Relaxed surfaces of NbSc3P4 (Pm-3m)

Miller indices refer to the conventional cell with roughly a = 5.2 Å. A slab's termination, or an adsorbate's site, needn't be the most stable one. Unless it was free, the lattice is the bulk crystal's, which may come from another functional.

A (100) slab (2 Nb, 8 P and 6 Sc atoms), relaxed in RPBE with the first 8 atoms held:
16
Lattice="5.2678 0 0 0 5.2678 0 0 0 22.8017" pbc="T T F"
P 2.634 0 6.066
P 0 2.634 6.066
Sc 2.634 2.634 6.275
Nb 0 0 6.471
P 0 0 8.834
Sc 2.634 0 8.834
Sc 0 2.634 8.834
P 2.634 2.634 8.834
Nb 0 0 11.371
P 2.634 0 11.428
P 0 2.634 11.428
Sc 2.634 2.634 11.48
Sc 2.634 0 13.979
Sc 0 2.634 13.979
P 0 0 14.084
P 2.634 2.634 14.207

A (100) slab (2 Nb, 8 P and 6 Sc atoms), relaxed in RPBE with the first 8 atoms held:
16
Lattice="5.2678 0 0 0 5.2678 0 0 0 22.8017" pbc="T T F"
P 2.634 2.634 6.07
P 0 0 6.178
Sc 2.634 0 6.289
Sc 0 2.634 6.289
Nb 0 0 8.834
P 2.634 0 8.834
P 0 2.634 8.834
Sc 2.634 2.634 8.834
P 0 0 11.392
Sc 2.634 0 11.444
Sc 0 2.634 11.444
P 2.634 2.634 11.436
Nb 0 0 13.766
Sc 2.634 2.634 13.992
P 2.634 0 14.197
P 0 2.634 14.197

A (100) slab with O added as an adsorbate (4 Nb, 1 O, 16 P and 12 Sc atoms), relaxed in RPBE with the first 16 atoms held:
33
Lattice="5.2678 5.2678 0 -5.2678 5.2678 0 0 0 22.8017" pbc="T T F"
P -2.634 2.634 6.07
P 2.634 2.634 6.07
P 0 0 6.178
P 0 5.268 6.178
Sc 0 2.634 6.289
Sc -2.634 5.268 6.289
Sc 2.634 5.268 6.289
Sc 0 7.902 6.289
Nb 0 0 8.834
Sc -2.634 2.634 8.834
P 0 2.634 8.834
Sc 2.634 2.634 8.834
P -2.634 5.268 8.834
Nb 0 5.268 8.834
P 2.634 5.268 8.834
P 0 7.902 8.834
P 0 5.268 11.394
P 0 0 11.477
P -2.634 2.634 11.463
Sc 0 2.607 11.457
P 2.634 2.634 11.463
Sc -2.661 5.268 11.457
Sc 2.661 5.268 11.457
Sc 0 7.929 11.457
Nb 0 5.268 13.772
Sc -2.634 2.634 14.034
Sc 2.634 2.634 14.034
P 0 2.695 14.206
P -2.573 5.268 14.206
P 2.573 5.268 14.206
P 0 7.841 14.206
Nb 0 0 14.47
O 0 0 16.183

A (100) slab with O added as an adsorbate (4 Nb, 1 O, 16 P and 12 Sc atoms), relaxed in RPBE with the first 16 atoms held:
33
Lattice="5.2678 5.2678 0 -5.2678 5.2678 0 0 0 22.8017" pbc="T T F"
P 0 2.634 6.066
P -2.634 5.268 6.066
P 2.634 5.268 6.066
P 0 7.902 6.066
Sc -2.634 2.634 6.275
Sc 2.634 2.634 6.275
Nb 0 0 6.471
Nb 0 5.268 6.471
P 0 0 8.834
P -2.634 2.634 8.834
Sc 0 2.634 8.834
P 2.634 2.634 8.834
Sc -2.634 5.268 8.834
P 0 5.268 8.834
Sc 2.634 5.268 8.834
Sc 0 7.902 8.834
Nb -0.064 0.064 11.384
Nb 0.054 5.213 11.362
P -2.626 5.279 11.412
P -0.011 7.894 11.412
Sc -2.641 2.641 11.475
P 0.003 2.633 11.454
Sc 2.626 2.642 11.492
P 2.635 5.265 11.454
Sc -2.482 5.268 13.939
Sc 0 7.75 13.939
Sc -0.028 2.523 14.061
P -2.701 2.701 14.095
P -5.092 5.092 14.055
P 0.098 5.17 14.103
Sc 2.745 5.296 14.061
P -2.619 7.887 14.234
O -0.776 0.776 15.093

A (100) slab (4 Nb, 16 P and 12 Sc atoms), relaxed in RPBE with the first 16 atoms held:
32
Lattice="5.2678 5.2678 0 -5.2678 5.2678 0 0 0 22.8017" pbc="T T F"
P -2.634 2.634 6.07
P 2.634 2.634 6.07
P 0 0 6.178
P 0 5.268 6.178
Sc 0 2.634 6.289
Sc -2.634 5.268 6.289
Sc 2.634 5.268 6.289
Sc 0 7.902 6.289
Nb 0 0 8.834
Sc -2.634 2.634 8.834
P 0 2.634 8.834
Sc 2.634 2.634 8.834
P -2.634 5.268 8.834
Nb 0 5.268 8.834
P 2.634 5.268 8.834
P 0 7.902 8.834
P 0 0 11.392
P -2.634 2.634 11.437
Sc 0 2.634 11.443
P 2.634 2.634 11.437
Sc -2.634 5.268 11.443
P 0 5.268 11.393
Sc 2.634 5.268 11.443
Sc 0 7.902 11.443
Nb 0 0 13.765
Nb 0 5.268 13.767
Sc -2.634 2.634 13.993
Sc 2.634 2.634 13.993
P 0 2.634 14.2
P -2.634 5.268 14.2
P 2.634 5.268 14.2
P 0 7.902 14.2
